Relaxed structures from a DFT study of interstitial H in amorphous In-Ga-Zn oxide (In:Ga:Zn = 2:1:3)

They can include metastable forms and reference structures, such as a clean host or a free molecule. Learned potentials proposed many of the starting structures, and made any amorphous part.

A periodic cell (Ga12HIn24O90Zn36, charge +1), relaxed in r2SCAN:
163
Lattice="12.6289 0 0 0 12.6289 0 0 0 12.6289" pbc="T T T"
O 4.811 0.77 0.228
O 5.764 4.277 0.542
O 10.229 4.897 0.521
Zn 4.22 5.532 0.513
Zn 11.753 11.853 0.467
O 0.279 6.971 0.714
O 8.582 10.475 0.684
O 0.581 3.627 0.766
O 7.62 7.213 0.789
O 0.548 0.474 0.968
In 6.598 11.451 1.033
Zn 9.087 1.388 1.108
Zn 11.858 8.653 1.175
Zn 1.364 2.159 1.746
Zn 9.001 6.035 1.675
In 11.387 3.619 1.824
In 1.4 5.488 1.78
O 1.811 10.029 1.817
Zn 4.421 1.101 2.046
In 5.93 7.969 2.043
Zn 1.662 11.955 2.087
O 8.08 0.073 2.219
O 6.093 2.255 2.221
O 4.972 6.114 2.22
O 10.889 11.693 2.224
Ga 9.16 11.164 2.328
Ga 6.145 4.202 2.417
O 6.691 9.875 2.567
O 9.988 2.287 2.659
O 5.405 12.142 2.725
O 2.691 1.135 2.75
O 7.895 4.735 2.871
O 12.324 5.054 2.972
O 4.252 9.034 3.007
O 2.216 6.99 3.14
O 11.923 8.72 3.08
Ga 2.43 8.825 3.093
O 0.047 2.364 3.211
O 2.473 4.22 3.237
O 9.877 6.882 3.193
In 11.539 0.667 3.371
Zn 11.814 6.774 3.627
Ga 4.945 10.625 3.694
O 0.609 12.001 3.747
In 6.686 0.875 3.811
O 6.943 7.547 3.79
O 9.08 10.308 3.939
Zn 8.991 3.391 3.978
O 5.106 4.14 4.005
In 3.806 5.844 4.055
Zn 3.662 2.795 4.183
Zn 0.033 10.214 4.249
Zn 10.319 8.721 4.293
Ga 7.549 9.246 4.276
In 0.802 3.934 4.56
In 8.391 6.236 4.564
O 3.433 11.336 4.564
H 5.826 7.198 4.719
In 2.148 0.411 4.762
O 1.65 9.163 4.782
O 4.836 1.379 4.995
O 7.554 2.505 5.024
O 6.087 10.089 5.185
O 10.872 0.311 5.297
O 12.625 6.13 5.319
O 9.622 4.676 5.407
O 5.053 7.048 5.355
O 7.689 12.447 5.407
O 2.156 2.398 5.489
O 8.789 8.183 5.457
Zn 6.062 3.743 5.644
O 11.372 9.814 5.664
Zn 9.948 11.255 5.66
O 12.024 3.223 5.916
O 2.749 5.544 5.948
In 1.621 7.348 5.928
O 7.09 5.335 5.988
Zn 11.336 5.022 6.263
Zn 5.074 8.781 6.305
In 2.649 10.536 6.345
Ga 8.007 1.336 6.414
Ga 11.314 1.639 6.498
O 1.397 12.158 6.551
O 3.284 8.651 6.884
In 6.822 11.208 6.971
In 4.639 1.228 7.065
O 9.59 1.865 7.108
Zn 8.557 4.595 7.079
Zn 6.311 6.667 7.099
O 8.918 10.612 7.172
O 5.01 3.433 7.26
O 4.615 11.534 7.318
Zn 1.514 2.325 7.401
Zn 8.749 8.56 7.36
Zn 11.82 9.175 7.436
O 6.665 8.634 7.495
O 6.702 0.893 7.724
O 0.721 7.95 7.723
In 3.307 4.736 7.827
O 12.424 1.463 7.985
O 8.557 6.437 8.021
O 1.286 4.131 8.231
O 11.414 5.328 8.193
O 3.041 1.488 8.342
O 8.036 3.543 8.564
O 10.426 8.309 8.621
In 0.584 12.127 8.554
O 2.188 10.633 8.716
O 5.711 6.009 8.79
Zn 2.637 8.567 8.782
O 11.723 10.654 8.802
Ga 10.179 6.512 8.878
Zn 9.521 11.082 8.941
Zn 9.16 2.09 8.966
In 0.656 6.192 8.988
Ga 3.972 11.051 9.015
O 2.734 6.622 9.122
O 7.071 11.062 9.089
Zn 12.168 3.595 9.214
In 6.087 3.886 9.204
Zn 6.432 9.247 9.376
O 4.468 9.353 9.624
O 9.431 0.318 9.739
Zn 7.474 6.495 9.679
O 4.009 4.185 9.78
In 6.618 0.257 9.908
Zn 3.662 2.2 10.072
O 10.639 2.784 10.24
Zn 4.27 6.134 10.213
O 4.517 12.345 10.172
O 5.815 2.148 10.407
O 12.602 0.245 10.501
O 0.05 7.57 10.546
In 11.493 9.324 10.529
O 9.885 5.93 10.59
O 7.33 8.142 10.641
Ga 10.941 0.969 10.698
O 0.145 4.867 10.693
O 9.599 10.237 10.738
O 7.297 4.895 10.84
In 9.189 4.079 11.345
O 2.4 2.233 11.483
Zn 1.53 3.893 11.639
Zn 4.535 8.824 11.568
O 2.582 8.752 11.734
Zn 8.979 11.805 11.712
Zn 1.355 0.701 11.791
O 4.943 6.915 11.847
Zn 1.617 7.146 11.833
In 11.51 6.213 11.914
Ga 4.219 11.937 11.942
O 7.234 12.617 11.927
In 8.633 8.717 12.108
O 2.43 11.691 12.151
Zn 6.659 5.973 12.27
O 10.374 0.455 12.404
O 10.569 8.108 12.412
O 12.463 10.14 12.387
In 6.284 2.261 12.508
O 8.323 2.625 12.507
O 2.457 5.484 12.521
O 5.14 10.428 12.518
Ga 1.698 10.064 12.576

A periodic cell (Ga12HIn24O90Zn36, charge +1), relaxed in HSE06:
163
Lattice="12.6289 0 0 0 12.6289 0 0 0 12.6289" pbc="T T T"
O 4.803 0.792 0.214
O 10.223 4.895 0.519
Zn 4.226 5.56 0.526
Zn 11.749 11.863 0.466
O 5.761 4.279 0.554
O 0.253 6.946 0.72
O 8.578 10.475 0.683
O 0.573 3.621 0.784
O 7.617 7.221 0.79
O 0.574 0.451 0.95
In 6.604 11.44 1.031
Zn 9.081 1.392 1.108
Zn 11.86 8.643 1.172
Zn 1.346 2.131 1.744
Zn 8.992 6.042 1.689
In 11.381 3.621 1.815
In 1.388 5.481 1.798
O 1.818 10.024 1.821
Zn 4.424 1.082 2.039
In 5.952 7.961 2.072
Zn 1.655 11.945 2.102
O 8.069 0.072 2.213
O 6.087 2.257 2.229
O 4.982 6.124 2.235
O 10.87 11.72 2.214
Ga 9.149 11.173 2.324
Ga 6.141 4.201 2.424
O 9.985 2.307 2.647
O 6.699 9.871 2.568
O 5.417 12.135 2.719
O 2.7 1.15 2.767
O 7.884 4.745 2.881
O 12.313 5.034 2.975
O 4.266 9.041 2.997
O 2.241 6.985 3.113
O 11.919 8.712 3.082
Ga 2.449 8.816 3.087
O 0.023 2.342 3.198
O 9.879 6.877 3.207
O 2.448 4.233 3.267
In 11.526 0.657 3.379
Zn 11.818 6.761 3.628
Ga 4.954 10.625 3.692
In 6.672 0.882 3.812
O 6.962 7.555 3.805
O 0.6 11.998 3.752
O 9.08 10.314 3.932
Zn 8.98 3.405 3.981
O 5.083 4.139 3.997
In 3.8 5.841 4.062
Zn 3.641 2.788 4.184
Zn 10.317 8.731 4.284
Ga 7.555 9.256 4.283
Zn 0.053 10.19 4.263
In 0.774 3.892 4.538
In 8.402 6.248 4.578
O 3.437 11.337 4.554
H 5.833 7.192 4.719
In 2.14 0.396 4.764
O 1.673 9.141 4.777
O 4.833 1.384 5
O 7.548 2.505 5.022
O 6.093 10.095 5.187
O 10.857 0.308 5.286
O 0.018 6.125 5.311
O 5.06 7.047 5.344
O 9.629 4.69 5.414
O 7.651 12.462 5.409
O 2.128 2.376 5.478
O 8.794 8.196 5.458
Zn 6.056 3.757 5.631
O 11.378 9.808 5.67
Zn 9.957 11.239 5.665
O 12.018 3.211 5.915
In 1.628 7.344 5.936
O 7.097 5.341 5.976
O 2.784 5.581 5.977
Zn 11.357 5.022 6.263
Zn 5.09 8.772 6.301
In 2.684 10.54 6.337
Ga 7.988 1.344 6.415
Ga 11.303 1.627 6.491
O 1.412 12.123 6.54
O 3.295 8.669 6.881
In 6.816 11.228 6.973
In 4.646 1.247 7.058
O 9.582 1.843 7.099
Zn 8.551 4.604 7.081
Zn 6.318 6.655 7.103
O 8.908 10.633 7.181
O 5.006 3.449 7.253
O 4.612 11.537 7.315
Zn 1.494 2.317 7.404
Zn 8.743 8.57 7.359
Zn 11.824 9.159 7.444
O 6.666 8.617 7.501
O 6.688 0.902 7.726
O 0.729 7.939 7.718
In 3.297 4.722 7.829
O 12.429 1.4 7.942
O 8.571 6.427 8.027
O 1.285 4.129 8.24
O 11.436 5.355 8.195
O 3.057 1.511 8.318
O 8.018 3.523 8.545
In 0.584 12.101 8.538
O 10.42 8.31 8.618
O 2.193 10.643 8.721
O 5.737 5.997 8.797
Zn 2.655 8.571 8.771
O 11.732 10.639 8.814
Ga 10.186 6.519 8.88
Zn 9.572 11.09 8.934
Zn 9.173 2.092 8.956
In 0.669 6.21 9
Ga 3.975 11.054 9.011
O 2.734 6.625 9.126
O 7.026 11.075 9.075
In 6.091 3.882 9.199
Zn 12.156 3.658 9.25
Zn 6.431 9.249 9.377
O 4.465 9.361 9.634
O 9.45 0.317 9.732
Zn 7.488 6.491 9.685
O 4.021 4.19 9.762
In 6.587 0.255 9.912
Zn 3.649 2.216 10.06
O 10.639 2.788 10.24
Zn 4.287 6.137 10.193
O 4.505 12.347 10.173
O 5.822 2.154 10.408
O 12.606 0.25 10.474
O 0.036 7.58 10.549
In 11.49 9.325 10.543
O 9.906 5.901 10.579
O 7.351 8.148 10.638
Ga 10.95 0.969 10.685
O 0.164 4.898 10.711
O 9.608 10.236 10.739
O 7.312 4.894 10.849
In 9.185 4.077 11.362
O 2.377 2.236 11.458
Zn 4.514 8.831 11.577
Zn 1.536 3.903 11.673
Zn 8.973 11.814 11.693
Zn 1.367 0.68 11.763
O 4.941 6.914 11.838
O 2.571 8.738 11.77
In 11.497 6.218 11.912
Zn 1.599 7.139 11.857
Ga 4.229 11.945 11.943
O 7.217 12.594 11.914
In 8.632 8.726 12.109
O 2.444 11.678 12.139
Zn 6.652 5.977 12.27
O 10.375 0.457 12.387
O 10.557 8.106 12.408
O 12.465 10.139 12.392
In 6.271 2.279 12.505
O 8.307 2.615 12.494
O 5.142 10.439 12.522
O 2.453 5.486 12.566
Ga 1.698 10.069 12.582

A periodic cell (Ga12In24O90Zn36), relaxed in r2SCAN:
162
Lattice="12.6289 0 0 0 12.6289 0 0 0 12.6289" pbc="T T T"
O 4.612 1.033 0.075
O 8.343 2.681 0.075
O 10.29 4.896 0.51
Zn 4.233 5.533 0.48
Zn 11.805 11.906 0.525
O 5.737 4.277 0.593
O 0.212 6.966 0.726
O 0.6 3.702 0.835
O 7.575 7.223 0.814
O 8.667 10.354 0.776
O 0.654 0.554 0.871
Zn 11.812 8.714 1.096
In 6.648 11.301 1.094
Zn 9.063 1.343 1.184
Zn 8.918 5.928 1.583
Zn 1.398 2.216 1.786
In 1.413 5.582 1.825
O 1.939 10.18 1.768
In 11.409 3.706 1.915
Zn 4.487 1.052 1.966
Zn 1.706 12.067 2.077
O 6.128 2.189 2.235
O 4.876 6.148 2.235
In 5.953 7.899 2.21
O 10.93 11.765 2.281
O 8.133 12.617 2.287
Ga 6.139 4.116 2.424
Ga 9.244 11.091 2.414
O 6.737 9.801 2.624
O 10.025 2.308 2.692
O 5.434 12.108 2.699
O 2.767 1.19 2.752
O 7.856 4.704 2.857
O 9.716 6.855 3.04
O 11.804 8.863 2.989
O 2.547 4.214 3.085
O 12.378 5.13 3.13
Ga 2.442 8.935 3.063
O 4.268 9.026 3.148
O 0.07 2.41 3.225
O 2.186 7.096 3.161
Zn 11.623 6.875 3.342
In 11.497 0.753 3.464
O 0.606 12.118 3.695
In 6.74 0.833 3.832
Ga 4.974 10.636 3.752
Zn 8.985 3.404 3.98
O 5.112 4.122 4.008
O 9.135 10.277 4.03
Zn 3.762 2.711 4.082
In 3.785 5.849 4.059
O 6.725 7.557 4.101
Zn 12.599 10.334 4.153
Ga 7.61 9.205 4.353
In 0.961 3.914 4.538
In 8.336 6.233 4.517
Zn 10.515 8.673 4.635
O 3.475 11.413 4.564
O 1.596 9.335 4.685
In 2.147 0.418 4.77
O 4.955 1.392 5.043
O 7.599 2.475 5.028
O 6.1 10.064 5.215
O 9.684 4.686 5.323
O 11.932 6.985 5.301
O 10.918 0.454 5.418
O 2.26 2.402 5.413
O 7.806 12.421 5.423
O 8.855 8.12 5.462
O 2.114 5.513 5.606
Zn 6.071 3.699 5.663
In 1.32 7.495 5.692
O 11.461 10.013 5.732
Zn 9.945 11.342 5.71
O 12.167 3.399 5.978
O 7.173 5.24 5.974
O 4.641 6.414 5.954
Zn 5.132 8.416 6.035
Zn 11.391 5.267 6.073
In 2.725 10.582 6.345
Ga 8.072 1.327 6.428
O 1.377 12.16 6.518
Ga 11.347 1.851 6.581
O 3.341 8.674 6.675
Zn 8.686 4.562 7.028
In 6.805 11.175 6.95
In 4.675 1.233 7.12
Zn 6.414 6.533 7.125
O 9.608 1.977 7.168
O 8.905 10.543 7.159
Zn 1.563 2.485 7.279
O 4.973 3.483 7.307
In 3.532 5.221 7.347
O 4.653 11.573 7.312
O 6.653 8.5 7.416
Zn 8.75 8.488 7.372
Zn 11.902 9.181 7.454
O 6.756 0.86 7.704
O 0.836 7.952 7.689
O 11.586 5.478 8.006
O 8.661 6.444 7.982
O 12.516 1.629 8.052
O 1.897 4.175 8.243
O 2.966 1.425 8.258
In 0.633 12.153 8.523
O 8.075 3.678 8.571
O 10.479 8.332 8.65
Zn 2.696 8.543 8.575
O 2.267 10.656 8.647
O 5.763 5.913 8.832
Ga 10.319 6.5 8.809
O 11.853 10.623 8.807
In 0.784 6.059 8.915
Zn 9.062 2.151 9.028
O 2.876 6.615 8.985
Zn 9.28 10.966 8.99
Ga 4.041 11.05 9.016
O 7.099 10.923 9.073
In 6.098 3.812 9.27
Zn 6.401 9.073 9.294
Zn 3.05 2.849 9.569
O 4.475 9.324 9.602
O 9.241 0.287 9.717
Zn 12.492 3.01 9.689
Zn 7.63 6.354 9.663
In 6.802 0.151 9.934
O 4.694 12.332 10.122
Zn 4.286 6.043 10.204
O 10.592 2.655 10.348
O 4.264 4.073 10.335
O 6.527 2.113 10.396
O 12.446 0.153 10.454
O 9.926 5.852 10.501
O 0.128 7.525 10.497
In 11.531 9.319 10.479
O 0.123 4.811 10.584
O 7.378 8.046 10.597
Ga 10.77 0.816 10.707
O 1.531 2.407 10.754
O 9.603 10.231 10.762
O 7.356 4.885 10.941
In 9.214 4.018 11.387
Zn 1.289 0.723 11.636
Zn 4.516 8.867 11.567
Zn 1.512 4.04 11.751
In 11.532 6.194 11.818
O 4.906 6.949 11.826
O 2.588 8.802 11.812
Zn 1.585 7.235 11.854
Zn 8.965 11.685 11.87
O 2.451 11.78 11.912
Ga 4.277 12.056 11.883
O 7.208 12.491 12.049
In 8.643 8.653 12.09
Zn 6.62 6.063 12.211
O 10.61 8.106 12.281
O 12.489 10.189 12.392
O 10.324 0.373 12.455
In 6.301 2.328 12.452
O 2.437 5.565 12.538
Ga 1.735 10.197 12.529
O 5.063 10.501 12.558

A periodic cell (Ga12In24O90Zn36), relaxed in HSE06:
162
Lattice="12.6289 0 0 0 12.6289 0 0 0 12.6289" pbc="T T T"
O 4.639 1.007 0.092
O 8.299 2.657 0.063
Zn 4.295 5.535 0.44
O 10.277 4.892 0.504
Zn 11.804 11.934 0.544
O 5.57 4.123 0.678
O 0.191 6.937 0.72
O 0.598 3.697 0.841
O 7.58 7.285 0.815
O 8.702 10.367 0.781
O 0.681 0.549 0.87
Zn 11.827 8.705 1.085
In 6.658 11.282 1.11
Zn 9.035 1.353 1.2
Zn 8.854 5.912 1.57
Zn 1.404 2.211 1.798
In 1.415 5.581 1.823
O 1.94 10.185 1.785
In 11.413 3.709 1.901
Zn 4.521 1.031 1.981
Zn 1.709 12.075 2.103
O 4.839 6.209 2.219
In 5.96 7.897 2.25
O 6.162 2.125 2.31
O 10.928 11.804 2.294
O 8.13 12.604 2.295
Ga 6.126 4.029 2.435
Ga 9.257 11.103 2.421
O 6.792 9.762 2.604
O 10.027 2.335 2.684
O 5.457 12.078 2.726
O 2.791 1.192 2.771
O 7.81 4.7 2.859
O 9.662 6.824 3.03
O 11.779 8.852 2.981
O 2.519 4.222 3.092
O 12.371 5.124 3.113
Ga 2.457 8.937 3.072
O 0.06 2.402 3.216
O 2.178 7.104 3.163
O 4.277 9.059 3.177
Zn 11.563 6.849 3.309
In 11.482 0.771 3.486
O 0.59 12.126 3.708
Ga 4.946 10.664 3.799
In 6.753 0.807 3.87
Zn 8.965 3.419 3.978
O 5.08 4.111 3.997
In 3.769 5.833 4.024
O 9.148 10.304 4.039
Zn 3.754 2.683 4.098
Zn 12.601 10.32 4.149
O 6.675 7.589 4.173
Ga 7.622 9.234 4.338
In 0.941 3.902 4.524
In 8.303 6.245 4.524
O 3.458 11.445 4.596
Zn 10.536 8.668 4.658
O 1.599 9.325 4.689
In 2.11 0.417 4.787
O 7.608 2.472 5.05
O 4.978 1.401 5.079
O 6.128 10.108 5.205
O 9.655 4.706 5.317
O 11.895 6.99 5.268
O 10.902 0.474 5.428
O 2.233 2.392 5.406
O 8.852 8.133 5.427
O 7.806 12.429 5.458
Zn 6.058 3.694 5.648
O 2.066 5.51 5.582
In 1.271 7.476 5.639
O 11.476 10.016 5.743
Zn 9.954 11.333 5.723
O 12.132 3.399 5.939
O 4.594 6.375 5.937
Zn 5.181 8.395 5.94
O 7.153 5.244 5.975
Zn 11.369 5.267 6.061
Ga 8.075 1.335 6.45
In 2.733 10.592 6.363
O 1.378 12.156 6.536
Ga 11.337 1.866 6.592
O 3.428 8.723 6.647
Zn 8.666 4.573 7.026
In 6.814 11.173 6.963
In 4.703 1.23 7.136
Zn 6.339 6.503 7.127
O 9.602 1.996 7.191
O 8.901 10.535 7.173
Zn 1.575 2.449 7.285
O 4.967 3.499 7.313
In 3.472 5.177 7.28
Zn 8.742 8.469 7.341
O 4.689 11.591 7.323
O 6.659 8.462 7.408
Zn 11.938 9.188 7.469
O 0.878 7.944 7.64
O 6.771 0.874 7.731
O 8.741 6.446 7.939
O 12.518 1.633 8.042
O 11.636 5.505 7.984
O 1.889 4.154 8.23
O 3 1.426 8.254
Zn 2.754 8.516 8.502
In 0.646 12.145 8.531
O 8.078 3.726 8.615
O 2.3 10.668 8.629
O 10.51 8.342 8.658
Ga 10.377 6.515 8.798
O 11.922 10.603 8.84
O 5.845 5.917 8.88
In 0.807 6.062 8.91
O 2.893 6.583 8.917
Zn 9.053 2.171 9.047
Ga 4.069 11.039 9.009
Zn 9.236 10.961 9.011
O 7.089 10.901 9.08
In 6.093 3.81 9.271
Zn 6.412 9.012 9.291
Zn 3.043 2.852 9.567
Zn 7.742 6.25 9.605
O 4.492 9.314 9.599
O 9.236 0.288 9.727
Zn 12.493 3.005 9.712
In 6.796 0.132 9.952
O 4.705 12.305 10.138
Zn 4.29 6.026 10.152
O 4.276 4.067 10.319
O 12.448 0.194 10.432
O 6.525 2.103 10.382
O 10.573 2.665 10.37
O 9.939 5.826 10.468
O 0.133 7.511 10.485
In 11.544 9.309 10.478
O 0.136 4.82 10.578
O 7.417 7.977 10.629
Ga 10.764 0.827 10.708
O 1.542 2.42 10.767
O 9.615 10.224 10.767
O 7.346 4.921 11.033
In 9.185 4.024 11.425
Zn 1.295 0.723 11.63
Zn 4.446 8.908 11.565
Zn 1.512 4.056 11.767
In 11.527 6.183 11.8
O 4.837 6.982 11.776
O 2.538 8.818 11.826
Zn 1.579 7.226 11.87
Zn 8.977 11.693 11.876
O 2.46 11.779 11.912
Ga 4.286 12.044 11.896
Zn 6.665 6.44 11.958
O 7.199 12.43 12.039
In 8.688 8.69 12.104
O 10.63 8.098 12.253
In 6.258 2.357 12.415
O 12.479 10.204 12.406
O 10.326 0.383 12.452
Ga 1.718 10.221 12.548
O 2.449 5.572 12.563
O 5.059 10.496 12.586

A periodic cell (Ga12HIn24O90Zn36, charge +1), relaxed in r2SCAN:
163
Lattice="12.6289 0 0 0 12.6289 0 0 0 12.6289" pbc="T T T"
O 4.825 0.746 0.212
Zn 11.755 11.851 0.443
O 5.756 4.264 0.528
O 10.243 4.887 0.535
Zn 4.213 5.519 0.497
O 8.586 10.465 0.672
O 0.559 3.66 0.798
O 0.243 6.954 0.751
O 7.598 7.203 0.767
O 0.553 0.474 0.936
In 6.607 11.435 1.015
Zn 9.113 1.377 1.101
Zn 11.823 8.669 1.155
Zn 8.969 6.018 1.644
Zn 1.365 2.151 1.707
In 1.397 5.486 1.807
O 1.823 10.027 1.802
In 11.397 3.669 1.902
Zn 4.429 1.074 2.027
In 5.932 7.941 2.051
Zn 1.661 11.953 2.057
O 8.091 0.065 2.206
O 6.083 2.245 2.216
O 4.956 6.094 2.215
O 10.883 11.7 2.194
Ga 9.163 11.147 2.32
Ga 6.132 4.197 2.406
O 6.699 9.852 2.559
O 2.697 1.129 2.728
O 10.001 2.29 2.656
O 5.421 12.124 2.708
O 7.884 4.721 2.853
O 11.88 8.78 3.049
O 4.258 9.012 3.006
O 12.386 5.051 3.127
O 9.859 6.871 3.13
Ga 2.434 8.83 3.088
O 0.066 2.337 3.202
O 2.512 4.172 3.195
O 2.2 6.991 3.151
In 11.533 0.657 3.353
Zn 11.782 6.822 3.572
Ga 4.965 10.605 3.678
O 0.611 12.007 3.717
In 6.705 0.857 3.797
O 6.926 7.526 3.814
O 9.079 10.309 3.939
Zn 8.977 3.384 3.965
O 5.11 4.137 4.007
In 3.775 5.82 4.05
Zn 3.722 2.746 4.147
Zn 0.028 10.23 4.234
Zn 10.351 8.742 4.347
Ga 7.561 9.226 4.269
In 8.418 6.23 4.542
O 3.452 11.316 4.54
In 0.901 3.802 4.556
In 2.168 0.376 4.734
H 5.803 7.119 4.737
O 1.645 9.193 4.76
O 4.862 1.337 4.98
O 7.548 2.498 5.012
O 6.097 10.072 5.178
O 10.869 0.347 5.282
O 9.643 4.658 5.378
O 12.297 6.604 5.429
O 5.025 6.977 5.369
O 8.809 8.173 5.446
O 7.721 12.443 5.407
O 2.222 2.345 5.503
Zn 6.08 3.756 5.637
O 11.381 9.879 5.677
Zn 9.929 11.29 5.655
O 12.068 3.279 5.918
O 2.558 5.492 5.872
In 1.542 7.387 5.908
O 7.121 5.334 5.975
Zn 11.38 5.103 6.179
Zn 5.083 8.739 6.276
In 2.672 10.531 6.333
Ga 8.011 1.344 6.41
Ga 11.32 1.685 6.471
O 1.411 12.149 6.526
O 3.286 8.632 6.839
In 4.636 1.225 7.049
In 6.822 11.2 6.958
O 9.597 1.905 7.085
Zn 8.593 4.577 7.055
Zn 6.358 6.649 7.109
O 4.983 3.448 7.223
O 8.917 10.601 7.169
O 4.613 11.529 7.3
Zn 1.529 2.289 7.423
Zn 8.763 8.551 7.353
Zn 11.831 9.154 7.415
O 6.672 8.612 7.475
O 6.7 0.894 7.71
In 3.275 4.725 7.784
O 0.767 7.99 7.781
O 12.423 1.45 7.949
O 8.58 6.424 8.008
O 1.29 4.095 8.243
O 11.445 5.32 8.166
O 3.059 1.472 8.353
O 8.016 3.527 8.524
In 0.581 12.109 8.521
O 10.448 8.293 8.619
Zn 2.633 8.551 8.736
O 2.193 10.635 8.692
O 5.744 6 8.794
O 11.717 10.647 8.793
Ga 10.205 6.491 8.858
Zn 9.569 11.08 8.916
Zn 9.157 2.093 8.95
In 0.67 6.189 8.996
O 2.761 6.58 9.041
Ga 3.977 11.039 9
O 7.032 11.046 9.071
Zn 12.158 3.606 9.193
In 6.082 3.877 9.187
Zn 6.424 9.222 9.355
O 4.453 9.329 9.602
O 9.441 0.315 9.706
O 4.01 4.175 9.749
Zn 7.512 6.467 9.68
In 6.612 0.245 9.894
Zn 3.656 2.211 10.08
O 10.638 2.78 10.221
Zn 4.274 6.123 10.176
O 4.517 12.329 10.163
O 5.816 2.14 10.398
O 12.614 0.251 10.465
In 11.49 9.303 10.512
O 9.897 5.906 10.573
O 0.065 7.556 10.565
O 7.332 8.125 10.621
Ga 10.949 0.964 10.668
O 0.142 4.859 10.691
O 9.597 10.23 10.717
O 7.316 4.867 10.836
In 9.206 4.061 11.356
O 2.402 2.242 11.508
Zn 4.534 8.804 11.55
Zn 1.513 3.894 11.655
O 2.583 8.734 11.741
Zn 8.985 11.797 11.689
Zn 1.365 0.69 11.757
O 4.931 6.892 11.819
In 11.508 6.201 11.913
Zn 1.6 7.147 11.876
Ga 4.226 11.915 11.929
O 7.241 12.604 11.908
In 8.623 8.713 12.09
O 2.435 11.682 12.138
Zn 6.647 5.957 12.243
O 10.379 0.449 12.374
O 10.563 8.104 12.378
O 12.463 10.136 12.368
In 6.29 2.251 12.498
O 8.329 2.613 12.513
O 2.439 5.485 12.538
O 5.147 10.406 12.502
Ga 1.697 10.057 12.563

A periodic cell (Ga12HIn24O90Zn36, charge +1), relaxed in HSE06:
163
Lattice="12.6289 0 0 0 12.6289 0 0 0 12.6289" pbc="T T T"
O 4.812 0.774 0.201
Zn 11.748 11.854 0.437
O 5.754 4.27 0.542
O 10.231 4.886 0.525
Zn 4.22 5.553 0.52
O 8.575 10.463 0.67
O 0.557 3.643 0.805
O 0.223 6.924 0.75
O 7.6 7.213 0.771
O 0.581 0.434 0.907
In 6.607 11.431 1.015
Zn 9.096 1.383 1.099
Zn 11.834 8.653 1.152
Zn 1.345 2.107 1.684
Zn 8.968 6.03 1.663
In 1.384 5.472 1.821
O 1.832 10.018 1.8
In 11.382 3.653 1.862
Zn 4.426 1.063 2.024
In 5.954 7.94 2.075
Zn 1.651 11.936 2.075
O 8.075 0.066 2.202
O 6.074 2.253 2.224
O 4.973 6.105 2.235
O 10.859 11.715 2.18
Ga 9.144 11.154 2.315
Ga 6.127 4.203 2.416
O 9.991 2.307 2.644
O 6.704 9.857 2.564
O 2.696 1.133 2.739
O 5.428 12.123 2.705
O 7.875 4.734 2.864
O 4.273 9.022 2.988
O 12.356 5.015 3.096
O 2.231 6.981 3.115
Ga 2.455 8.816 3.076
O 11.889 8.758 3.05
O 0.03 2.295 3.159
O 2.474 4.193 3.244
O 9.866 6.869 3.155
In 11.511 0.632 3.36
Zn 11.795 6.796 3.584
Ga 4.975 10.605 3.675
O 0.596 11.995 3.724
In 6.684 0.871 3.798
O 6.957 7.54 3.816
O 9.082 10.314 3.931
Zn 8.97 3.4 3.969
O 5.086 4.139 4.003
In 3.774 5.826 4.066
Zn 3.69 2.753 4.167
Zn 0.053 10.194 4.248
Zn 10.344 8.742 4.32
Ga 7.566 9.24 4.279
In 0.836 3.733 4.502
O 3.458 11.318 4.534
In 8.427 6.241 4.558
In 2.157 0.358 4.733
H 5.822 7.136 4.731
O 1.678 9.164 4.755
O 4.852 1.352 4.989
O 7.543 2.501 5.011
O 6.102 10.079 5.181
O 10.853 0.332 5.274
O 9.646 4.675 5.389
O 12.381 6.528 5.406
O 5.047 6.999 5.352
O 8.812 8.186 5.448
O 7.671 12.46 5.406
O 2.172 2.323 5.48
Zn 6.07 3.77 5.629
O 11.388 9.85 5.676
Zn 9.95 11.26 5.662
O 12.048 3.252 5.903
O 2.656 5.563 5.932
In 1.57 7.383 5.928
O 7.124 5.34 5.965
Zn 11.396 5.088 6.192
Zn 5.099 8.741 6.282
In 2.707 10.536 6.327
Ga 7.991 1.35 6.408
Ga 11.309 1.659 6.468
O 1.42 12.108 6.514
O 3.301 8.658 6.853
In 4.647 1.243 7.047
In 6.818 11.221 6.96
O 9.588 1.876 7.077
Zn 8.583 4.588 7.059
Zn 6.364 6.645 7.111
O 4.985 3.459 7.225
O 8.909 10.623 7.174
O 4.616 11.534 7.301
Zn 1.514 2.295 7.419
Zn 8.758 8.563 7.352
Zn 11.834 9.144 7.426
O 6.677 8.603 7.487
O 6.691 0.905 7.715
In 3.279 4.732 7.802
O 0.773 7.981 7.776
O 12.433 1.394 7.908
O 8.587 6.416 8.016
O 1.292 4.106 8.243
O 11.461 5.346 8.174
O 3.071 1.494 8.325
O 8.007 3.515 8.515
In 0.58 12.087 8.504
O 10.438 8.295 8.615
Zn 2.644 8.563 8.741
O 2.199 10.649 8.704
O 5.756 5.989 8.795
O 11.727 10.633 8.802
Zn 9.172 2.096 8.939
Ga 10.207 6.499 8.863
Zn 9.589 11.088 8.919
In 0.679 6.209 9.006
Ga 3.98 11.048 8.999
O 2.754 6.594 9.075
O 7.012 11.066 9.059
Zn 12.155 3.662 9.232
In 6.088 3.875 9.183
Zn 6.427 9.236 9.36
O 4.458 9.348 9.618
O 9.451 0.318 9.706
O 4.024 4.182 9.741
Zn 7.513 6.471 9.683
In 6.591 0.25 9.899
Zn 3.645 2.225 10.062
O 10.64 2.785 10.223
Zn 4.292 6.128 10.171
O 4.515 12.338 10.161
O 12.61 0.253 10.436
O 5.827 2.149 10.4
In 11.488 9.308 10.522
O 9.914 5.881 10.565
O 0.045 7.565 10.565
O 7.353 8.136 10.62
Ga 10.953 0.965 10.661
O 0.164 4.89 10.708
O 9.609 10.232 10.724
O 7.324 4.876 10.843
In 9.195 4.061 11.363
O 2.378 2.238 11.475
Zn 4.512 8.817 11.562
Zn 1.376 0.661 11.72
Zn 1.525 3.902 11.681
Zn 8.976 11.807 11.677
O 4.933 6.898 11.822
O 2.571 8.718 11.768
In 11.494 6.207 11.909
Zn 1.585 7.133 11.892
Ga 4.237 11.928 11.927
O 7.222 12.586 11.9
In 8.624 8.721 12.093
O 2.451 11.662 12.102
Zn 6.643 5.962 12.252
O 10.377 0.453 12.361
O 10.551 8.1 12.382
O 12.466 10.13 12.37
In 6.273 2.272 12.497
O 8.31 2.606 12.495
O 5.147 10.423 12.508
O 2.441 5.482 12.581
Ga 1.699 10.061 12.564
